Relaxed structures from a DFT study of Zr on Si's site next to a vacancy of Si in SiO2 (P3221)

They can include metastable forms, forms that only their symmetry keeps from distorting, and reference structures, such as a clean host or a free molecule. Many lattices were held, and may come from another functional. Learned potentials proposed many of the starting structures, and made any amorphous part.

A supercell with the defect (96 O, 46 Si and 1 Zr atoms, charge -1, net moment 1 μB), relaxed in HSE06:
143
Lattice="-12.2981 4.2602 0 -2.4596 -12.7805 0 7.3788 4.2602 10.8321" pbc="T T T"
Si -8.536 -6.282 0.016
Si -6.052 -1.927 0.017
Si -6.075 -10.567 0.088
Si -3.473 -6.143 0.177
O -12.006 -6.084 0.553
O -7.05 2.532 0.574
O -12.026 2.588 0.577
O -7.086 -6.041 0.661
O -9.569 -1.767 0.691
O -4.619 -1.647 0.677
O -4.621 -10.399 0.753
O -2.127 -5.861 1.012
O -12.036 -2.571 1.093
O -7.067 -2.444 1.145
O -2.181 -2.36 1.091
O -9.534 1.833 1.122
O -2.141 -11.033 1.207
O -9.553 -6.776 1.165
O -4.605 -6.711 1.183
O -4.632 1.743 1.25
Si -10.99 2.139 1.701
Si -11.025 -6.508 1.761
Si -6.065 -6.503 1.815
Si -8.523 -2.288 1.809
Si -3.619 -2.2 1.804
Si -6.115 2.035 1.789
Si -3.583 -10.844 1.904
Si -1.047 -6.579 2.02
O 0.675 -3.609 2.265
O -1.694 -8.043 2.362
O -8.926 -3.742 2.361
O -4.169 -3.574 2.444
O -6.716 0.682 2.398
O -11.547 -7.869 2.455
O -6.542 -7.894 2.473
O -1.531 0.532 2.575
O -6.039 -5.356 2.948
O -10.974 -5.347 2.861
O 1.373 -1.13 2.946
O -6.076 3.197 2.905
O -8.443 -1.179 2.99
O -3.526 -1.113 2.985
O -3.553 -9.713 3.055
O -10.772 0.218 3.181
O -0.708 -5.819 3.367
Si -9.974 -4.241 3.508
Si -7.44 -8.622 3.596
Si -2.579 -8.543 3.607
Si -5.116 -4.208 3.597
Si -7.546 0.011 3.605
Si -9.998 4.275 3.619
Si -2.339 -0.295 3.706
O -10.768 -2.991 4.026
O -3.442 -7.339 4.243
O -6.069 -3.105 4.279
O -8.458 1.127 4.319
O 1.325 1.11 4.278
O -1.342 -1.348 4.403
O -8.233 -7.526 4.453
O -4.005 3.243 4.489
O -9.106 -5.014 4.638
O -4.184 -4.864 4.732
O -6.485 -0.55 4.674
O -3.058 0.732 4.716
O -1.651 -9.148 4.781
O -9.054 3.635 4.753
Zr 0.739 -5.605 4.851
O -0.215 -3.765 5.176
Si -8.536 -6.277 5.425
Si -3.703 -6.246 5.399
Si -6.167 -1.949 5.412
Si 1.288 2.248 5.428
Si -8.551 2.27 5.449
Si -3.486 2.087 5.471
Si -0.898 -2.387 5.584
O 2.518 -5.533 5.971
O -4.727 -1.785 6.111
O 2.751 2.426 6.053
O -7.092 2.52 6.086
O -7.186 -5.844 6.186
O -2.178 2.642 6.228
O -2.456 -5.889 6.323
O -4.821 -6.861 6.386
O 0.013 -6.627 6.357
O -2.23 -2.599 6.494
O -7.332 -2.272 6.467
O 0.201 -1.566 6.474
O 2.722 -2.422 6.608
O -4.63 1.739 6.552
O 0.283 1.785 6.598
O -7.1 5.989 6.558
Si -8.818 -1.915 7.064
Si -6.146 -6.521 7.21
Si -3.638 -2.289 7.182
Si -6.071 1.99 7.218
Si 3.767 2.006 7.224
Si -1.275 -6.464 7.253
Si -1.142 2.024 7.297
Si 1.341 -2.209 7.414
O 2.997 -7.594 7.73
O -4.215 4.868 7.822
O -1.722 -7.895 7.867
O -4.194 -3.641 7.858
O -6.583 0.613 7.863
O -1.664 0.613 7.858
O 3.311 0.642 7.95
O 0.87 -3.63 8.017
O -3.505 -1.168 8.34
O 3.827 3.194 8.308
O -5.93 -5.499 8.434
O 3.685 -5.181 8.359
O -6 3.083 8.404
O -1.038 -5.435 8.481
O -1.044 3.066 8.519
O 1.57 -1.191 8.642
Si 2.28 -8.403 8.913
Si -5.085 -4.271 9.029
Si -2.592 -0.03 9.009
Si -7.545 0.064 9.042
Si -5.075 4.236 9.03
Si -0.102 -4.294 9.114
Si -0.144 4.28 9.06
Si 2.447 0.041 9.171
O -6.088 -3.202 9.684
O -1.077 -3.163 9.716
O -3.513 1.119 9.656
O 1.46 1.194 9.717
O -6.003 5.377 9.684
O -1.113 5.422 9.659
O 1.329 -7.417 9.759
O 4.061 -2.958 9.809
O 5.78 3.682 9.96
O -6.645 -0.7 10.139
O -4.103 -4.822 10.186
O -1.663 -0.653 10.171
O -4.107 3.621 10.166
O 0.818 3.724 10.223
O 0.812 -4.904 10.301
O 3.418 -0.478 10.354
Si 6.196 2.332 10.734
Si -6.116 -2.048 10.815
Si -3.625 2.224 10.83
Si -1.132 6.566 10.789
